Relaxed structures from a DFT study of cymene adsorbed on Ru(0001)

They can include metastable forms and reference structures, such as a clean host or a free molecule. Learned potentials proposed many of the starting structures, and made any amorphous part.

A slab (C10H14Ru100), relaxed in rev-vdW-DF2 with the first 50 atoms held:
124
Lattice="13.5531 0 0 -6.7765 11.7373 0 0 0 25" pbc="T T F"
Ru 0 1.565 6
Ru 2.711 1.565 6
Ru 5.421 1.565 6
Ru 8.132 1.565 6
Ru 10.842 1.565 6
Ru -1.355 3.912 6
Ru 1.355 3.912 6
Ru 4.066 3.912 6
Ru 6.777 3.912 6
Ru 9.487 3.912 6
Ru -2.711 6.26 6
Ru 0 6.26 6
Ru 2.711 6.26 6
Ru 5.421 6.26 6
Ru 8.132 6.26 6
Ru -4.066 8.607 6
Ru -1.355 8.607 6
Ru 1.355 8.607 6
Ru 4.066 8.607 6
Ru 6.776 8.607 6
Ru -5.421 10.955 6
Ru -2.711 10.955 6
Ru 0 10.955 6
Ru 2.711 10.955 6
Ru 5.421 10.955 6
Ru 1.355 0.782 8.138
Ru 4.066 0.782 8.138
Ru 6.777 0.782 8.138
Ru 9.487 0.782 8.138
Ru 12.198 0.782 8.138
Ru 0 3.13 8.138
Ru 2.711 3.13 8.138
Ru 5.421 3.13 8.138
Ru 8.132 3.13 8.138
Ru 10.843 3.13 8.138
Ru -1.355 5.477 8.138
Ru 1.355 5.477 8.138
Ru 4.066 5.477 8.138
Ru 6.777 5.477 8.138
Ru 9.487 5.477 8.138
Ru -2.711 7.825 8.138
Ru 0 7.825 8.138
Ru 2.711 7.825 8.138
Ru 5.421 7.825 8.138
Ru 8.132 7.825 8.138
Ru -4.066 10.172 8.138
Ru -1.355 10.172 8.138
Ru 1.355 10.172 8.138
Ru 4.066 10.172 8.138
Ru 6.777 10.172 8.138
Ru 5.42 10.954 10.25
Ru 0.002 1.562 10.273
Ru 2.71 1.566 10.284
Ru 5.418 1.563 10.276
Ru 8.124 1.569 10.284
Ru 10.839 1.567 10.279
Ru -1.36 3.914 10.267
Ru 1.354 3.916 10.275
Ru 4.063 3.913 10.274
Ru 6.774 3.916 10.276
Ru 9.487 3.915 10.274
Ru -2.709 6.263 10.27
Ru -0.001 6.261 10.274
Ru 2.708 6.262 10.276
Ru 5.42 6.262 10.282
Ru 8.133 6.256 10.276
Ru -4.066 8.61 10.268
Ru -1.357 8.604 10.273
Ru 1.351 8.613 10.268
Ru 4.069 8.613 10.28
Ru 6.772 8.609 10.278
Ru -5.427 10.957 10.277
Ru -2.716 10.952 10.281
Ru -0.003 10.955 10.274
Ru 2.704 10.956 10.279
Ru 4.066 0.777 12.341
Ru 6.754 0.78 12.336
Ru 2.704 3.131 12.339
Ru 5.419 3.131 12.339
Ru 0.006 3.17 12.329
Ru 8.124 3.15 12.336
Ru 10.843 3.172 12.329
Ru -1.358 5.478 12.341
Ru 1.356 5.478 12.341
Ru 4.064 5.484 12.339
Ru 6.777 5.47 12.338
Ru 9.495 5.466 12.338
Ru -2.696 7.822 12.335
Ru 0.002 7.825 12.341
Ru 2.687 7.804 12.332
Ru 5.418 7.78 12.348
Ru 8.165 7.793 12.335
Ru 1.315 10.149 12.332
Ru -4.022 10.166 12.339
Ru -1.349 10.172 12.343
Ru 1.394 0.811 12.357
Ru 9.437 0.813 12.36
Ru 12.197 0.813 12.352
Ru 6.816 10.133 12.434
Ru 4.041 10.158 12.376
H 9.352 1.216 14.393
C 6.748 11.669 14.367
C 12.231 0.588 14.493
H 8.062 7.688 14.511
C 5.691 9.466 14.463
C 4.376 10.086 14.54
H 0.85 0.556 14.618
C 6.902 10.24 14.578
C 4.266 11.511 14.581
H 5.735 8.402 14.741
H -4.521 10.093 14.76
H 12.205 1.588 14.936
H 3.559 9.49 14.955
C 9.768 0.401 15.063
H 2.197 11.4 15.228
C -5.418 9.748 15.332
C 8.214 8.235 15.473
H -4.352 7.929 15.845
H 9.952 0.961 15.998
H 7.446 7.848 16.163
C -5.352 10.399 16.724
H -5.302 11.495 16.663
H -4.459 10.049 17.264
H 7.313 10.127 17.317

A slab (C10H14Ru100), relaxed in rev-vdW-DF2 with the first 50 atoms held:
124
Lattice="13.5531 0 0 -6.7765 11.7373 0 0 0 25" pbc="T T F"
Ru 0 1.565 6
Ru 2.711 1.565 6
Ru 5.421 1.565 6
Ru 8.132 1.565 6
Ru 10.842 1.565 6
Ru -1.355 3.912 6
Ru 1.355 3.912 6
Ru 4.066 3.912 6
Ru 6.777 3.912 6
Ru 9.487 3.912 6
Ru -2.711 6.26 6
Ru 0 6.26 6
Ru 2.711 6.26 6
Ru 5.421 6.26 6
Ru 8.132 6.26 6
Ru -4.066 8.607 6
Ru -1.355 8.607 6
Ru 1.355 8.607 6
Ru 4.066 8.607 6
Ru 6.776 8.607 6
Ru -5.421 10.955 6
Ru -2.711 10.955 6
Ru 0 10.955 6
Ru 2.711 10.955 6
Ru 5.421 10.955 6
Ru 1.355 0.782 8.138
Ru 4.066 0.782 8.138
Ru 6.777 0.782 8.138
Ru 9.487 0.782 8.138
Ru 12.198 0.782 8.138
Ru 0 3.13 8.138
Ru 2.711 3.13 8.138
Ru 5.421 3.13 8.138
Ru 8.132 3.13 8.138
Ru 10.843 3.13 8.138
Ru -1.355 5.477 8.138
Ru 1.355 5.477 8.138
Ru 4.066 5.477 8.138
Ru 6.777 5.477 8.138
Ru 9.487 5.477 8.138
Ru -2.711 7.825 8.138
Ru 0 7.825 8.138
Ru 2.711 7.825 8.138
Ru 5.421 7.825 8.138
Ru 8.132 7.825 8.138
Ru -4.066 10.172 8.138
Ru -1.355 10.172 8.138
Ru 1.355 10.172 8.138
Ru 4.066 10.172 8.138
Ru 6.777 10.172 8.138
Ru 8.129 1.567 10.248
Ru -0.002 1.562 10.278
Ru 2.709 1.565 10.272
Ru 5.418 1.563 10.279
Ru 10.84 1.568 10.276
Ru -1.356 3.914 10.284
Ru 1.353 3.911 10.277
Ru 4.06 3.916 10.284
Ru 6.777 3.916 10.279
Ru 9.488 3.909 10.276
Ru -2.712 6.262 10.276
Ru -0.002 6.261 10.274
Ru 2.71 6.262 10.277
Ru 5.421 6.261 10.272
Ru 8.127 6.262 10.269
Ru -4.068 8.608 10.274
Ru -1.358 8.607 10.276
Ru 1.354 8.607 10.284
Ru 4.067 8.611 10.279
Ru 6.778 8.61 10.273
Ru -5.423 10.952 10.273
Ru -2.715 10.958 10.269
Ru 0.003 10.956 10.276
Ru 2.707 10.955 10.276
Ru 5.42 10.955 10.265
Ru 1.358 0.783 12.342
Ru 4.025 0.758 12.331
Ru 12.239 0.77 12.331
Ru 0.001 3.123 12.341
Ru 2.685 3.129 12.336
Ru -1.363 5.477 12.34
Ru 1.355 5.477 12.339
Ru 4.054 5.5 12.336
Ru 6.778 5.525 12.331
Ru 9.495 5.515 12.332
Ru -2.711 7.825 12.341
Ru -0.004 7.831 12.34
Ru 2.717 7.827 12.341
Ru 5.422 7.823 12.342
Ru 8.131 7.824 12.342
Ru -1.384 10.147 12.332
Ru 4.097 10.143 12.331
Ru -4.066 10.173 12.341
Ru 6.78 10.17 12.34
Ru 6.746 0.76 12.364
Ru 9.527 0.76 12.404
Ru 5.38 3.154 12.367
Ru 8.136 3.168 12.364
Ru 10.886 3.154 12.355
Ru 1.357 10.123 12.354
H 5 3.376 14.188
C 8.21 0.108 14.412
C 9.432 2.224 14.413
C 6.948 0.816 14.522
C 9.48 0.786 14.548
C 8.186 2.963 14.523
C 6.93 2.257 14.596
H 10.346 2.776 14.691
H 1.414 10.777 14.689
H 6.111 0.254 14.934
H 8.253 3.969 14.935
H 11.581 0.601 15.043
H 3.913 10.795 15.042
C 5.676 2.982 15.058
H 4.33 1.251 15.202
H 6.499 5.015 15.21
C 10.614 0.13 15.29
C 4.689 2.09 15.818
C 5.955 4.279 15.823
H 3.806 2.68 16.1
H 5.003 4.746 16.11
H 10.459 0.219 16.382
H 5.151 1.69 16.734
H 6.536 4.075 16.737

A slab (C10H14Ru100), relaxed in rev-vdW-DF2 with the first 50 atoms held:
124
Lattice="13.5531 0 0 -6.7765 11.7373 0 0 0 25" pbc="T T F"
Ru 0 1.565 6
Ru 2.711 1.565 6
Ru 5.421 1.565 6
Ru 8.132 1.565 6
Ru 10.842 1.565 6
Ru -1.355 3.912 6
Ru 1.355 3.912 6
Ru 4.066 3.912 6
Ru 6.777 3.912 6
Ru 9.487 3.912 6
Ru -2.711 6.26 6
Ru 0 6.26 6
Ru 2.711 6.26 6
Ru 5.421 6.26 6
Ru 8.132 6.26 6
Ru -4.066 8.607 6
Ru -1.355 8.607 6
Ru 1.355 8.607 6
Ru 4.066 8.607 6
Ru 6.776 8.607 6
Ru -5.421 10.955 6
Ru -2.711 10.955 6
Ru 0 10.955 6
Ru 2.711 10.955 6
Ru 5.421 10.955 6
Ru 1.355 0.782 8.138
Ru 4.066 0.782 8.138
Ru 6.777 0.782 8.138
Ru 9.487 0.782 8.138
Ru 12.198 0.782 8.138
Ru 0 3.13 8.138
Ru 2.711 3.13 8.138
Ru 5.421 3.13 8.138
Ru 8.132 3.13 8.138
Ru 10.843 3.13 8.138
Ru -1.355 5.477 8.138
Ru 1.355 5.477 8.138
Ru 4.066 5.477 8.138
Ru 6.777 5.477 8.138
Ru 9.487 5.477 8.138
Ru -2.711 7.825 8.138
Ru 0 7.825 8.138
Ru 2.711 7.825 8.138
Ru 5.421 7.825 8.138
Ru 8.132 7.825 8.138
Ru -4.066 10.172 8.138
Ru -1.355 10.172 8.138
Ru 1.355 10.172 8.138
Ru 4.066 10.172 8.138
Ru 6.777 10.172 8.138
Ru 4.063 3.912 10.248
Ru -0.002 1.565 10.269
Ru 2.714 1.568 10.277
Ru 5.418 1.567 10.277
Ru 8.133 1.568 10.266
Ru 10.843 1.563 10.27
Ru -1.36 3.914 10.276
Ru 1.358 3.916 10.28
Ru 6.78 3.917 10.278
Ru 9.489 3.911 10.275
Ru -2.709 6.261 10.277
Ru -0.001 6.262 10.282
Ru 2.708 6.256 10.276
Ru 5.421 6.263 10.28
Ru 8.137 6.264 10.285
Ru -4.068 8.61 10.277
Ru -1.355 8.611 10.274
Ru 1.356 8.611 10.275
Ru 4.068 8.61 10.268
Ru 6.775 8.608 10.274
Ru -5.422 10.961 10.28
Ru -2.71 10.955 10.281
Ru 0.003 10.956 10.276
Ru 2.711 10.955 10.273
Ru 5.418 10.959 10.273
Ru 1.322 0.751 12.337
Ru 6.81 0.754 12.33
Ru 9.487 0.786 12.341
Ru 12.188 0.772 12.336
Ru -0.038 3.121 12.338
Ru 8.176 3.105 12.328
Ru 10.831 3.13 12.338
Ru -1.362 5.484 12.336
Ru 1.314 5.511 12.345
Ru 9.511 5.473 12.336
Ru -2.708 7.826 12.339
Ru 0.005 7.825 12.34
Ru 8.141 7.846 12.335
Ru 2.703 7.854 12.332
Ru 5.412 7.872 12.331
Ru -4.072 10.175 12.339
Ru -1.351 10.18 12.339
Ru 1.359 10.171 12.342
Ru 4.067 10.172 12.341
Ru 6.777 10.167 12.342
Ru 4.069 0.736 12.361
Ru 2.66 3.109 12.431
Ru 5.458 3.11 12.363
Ru 4.065 5.498 12.36
Ru 6.822 5.507 12.366
H 6.904 5.969 14.343
C 3.983 2.336 14.357
C 5.248 3.034 14.516
H -0.078 3.364 14.483
C 2.764 4.454 14.463
C 4.017 5.195 14.512
H 4.001 1.256 14.611
C 2.717 3.016 14.575
C 5.26 4.464 14.577
H 1.862 5.017 14.746
H 1.465 1.306 14.847
H 6.099 2.482 14.925
C 6.5 5.164 15.043
H 3.99 6.194 14.958
H 7.32 4.468 15.255
C 1.642 2.277 15.367
C 0.314 3.012 15.469
H -0.462 2.359 15.89
H 6.284 5.77 15.941
H 0.39 3.914 16.097
H 3.078 1.353 16.753
C 2.163 1.962 16.781
H 2.389 2.895 17.323
H 1.404 1.409 17.353

A slab (C10H14Ru100), relaxed in rev-vdW-DF2 with the first 50 atoms held:
124
Lattice="13.5531 0 0 -6.7765 11.7373 0 0 0 25" pbc="T T F"
Ru 0 1.565 6
Ru 2.711 1.565 6
Ru 5.421 1.565 6
Ru 8.132 1.565 6
Ru 10.842 1.565 6
Ru -1.355 3.912 6
Ru 1.355 3.912 6
Ru 4.066 3.912 6
Ru 6.777 3.912 6
Ru 9.487 3.912 6
Ru -2.711 6.26 6
Ru 0 6.26 6
Ru 2.711 6.26 6
Ru 5.421 6.26 6
Ru 8.132 6.26 6
Ru -4.066 8.607 6
Ru -1.355 8.607 6
Ru 1.355 8.607 6
Ru 4.066 8.607 6
Ru 6.776 8.607 6
Ru -5.421 10.955 6
Ru -2.711 10.955 6
Ru 0 10.955 6
Ru 2.711 10.955 6
Ru 5.421 10.955 6
Ru 1.355 0.782 8.138
Ru 4.066 0.782 8.138
Ru 6.777 0.782 8.138
Ru 9.487 0.782 8.138
Ru 12.198 0.782 8.138
Ru 0 3.13 8.138
Ru 2.711 3.13 8.138
Ru 5.421 3.13 8.138
Ru 8.132 3.13 8.138
Ru 10.843 3.13 8.138
Ru -1.355 5.477 8.138
Ru 1.355 5.477 8.138
Ru 4.066 5.477 8.138
Ru 6.777 5.477 8.138
Ru 9.487 5.477 8.138
Ru -2.711 7.825 8.138
Ru 0 7.825 8.138
Ru 2.711 7.825 8.138
Ru 5.421 7.825 8.138
Ru 8.132 7.825 8.138
Ru -4.066 10.172 8.138
Ru -1.355 10.172 8.138
Ru 1.355 10.172 8.138
Ru 4.066 10.172 8.138
Ru 6.777 10.172 8.138
Ru 5.421 1.567 10.25
Ru -0.002 1.563 10.275
Ru 2.707 1.567 10.279
Ru 8.128 1.568 10.278
Ru 10.846 1.566 10.277
Ru -1.359 3.913 10.276
Ru 1.348 3.917 10.284
Ru 4.061 3.918 10.279
Ru 6.774 3.907 10.28
Ru 9.484 3.913 10.282
Ru -2.713 6.262 10.274
Ru 0 6.264 10.276
Ru 2.709 6.262 10.274
Ru 5.414 6.261 10.268
Ru 8.129 6.262 10.276
Ru -4.07 8.607 10.275
Ru -1.356 8.608 10.284
Ru 1.356 8.613 10.282
Ru 4.067 8.611 10.273
Ru 6.775 8.608 10.274
Ru -5.425 10.958 10.267
Ru -2.707 10.955 10.273
Ru -0.005 10.958 10.277
Ru 2.708 10.954 10.268
Ru 5.419 10.952 10.27
Ru 1.32 0.761 12.329
Ru 9.532 0.77 12.335
Ru 12.211 0.781 12.338
Ru -0.022 3.127 12.336
Ru 10.849 3.133 12.338
Ru 8.169 3.155 12.349
Ru -1.357 5.479 12.339
Ru 1.346 5.497 12.336
Ru 4.066 5.524 12.332
Ru 6.782 5.509 12.332
Ru 9.481 5.476 12.339
Ru -2.714 7.83 12.339
Ru 0.004 7.828 12.341
Ru 2.714 7.82 12.343
Ru 5.422 7.823 12.341
Ru 8.132 7.824 12.341
Ru -4.098 10.147 12.329
Ru 1.383 10.138 12.339
Ru 4.076 10.161 12.335
Ru 6.775 10.175 12.341
Ru 4.039 0.768 12.352
Ru 6.831 0.768 12.434
Ru 2.659 3.158 12.359
Ru 5.421 3.159 12.377
Ru -1.36 10.125 12.357
C 5.466 0.06 14.367
H 2.267 3.024 14.398
C 4.252 0.851 14.494
H 9.57 0.915 14.513
C 6.846 2.077 14.463
C 5.651 2.905 14.541
C 6.781 0.64 14.578
C 4.362 2.288 14.583
H -1.412 10.723 14.618
H 7.789 2.571 14.741
H 1.199 10.608 14.76
H 3.373 0.374 14.938
H 5.759 3.911 14.956
C 3.182 3.077 15.067
H 3.422 4.135 15.227
C 1.047 11.557 15.332
C 9.173 0.509 15.475
H 3.156 11.544 15.846
H 2.793 2.641 16.004
H 9.122 1.367 16.166
H -0.409 10.582 16.661
C 0.515 11.173 16.724
H 7.081 0.341 17.317
H 1.263 10.576 17.265
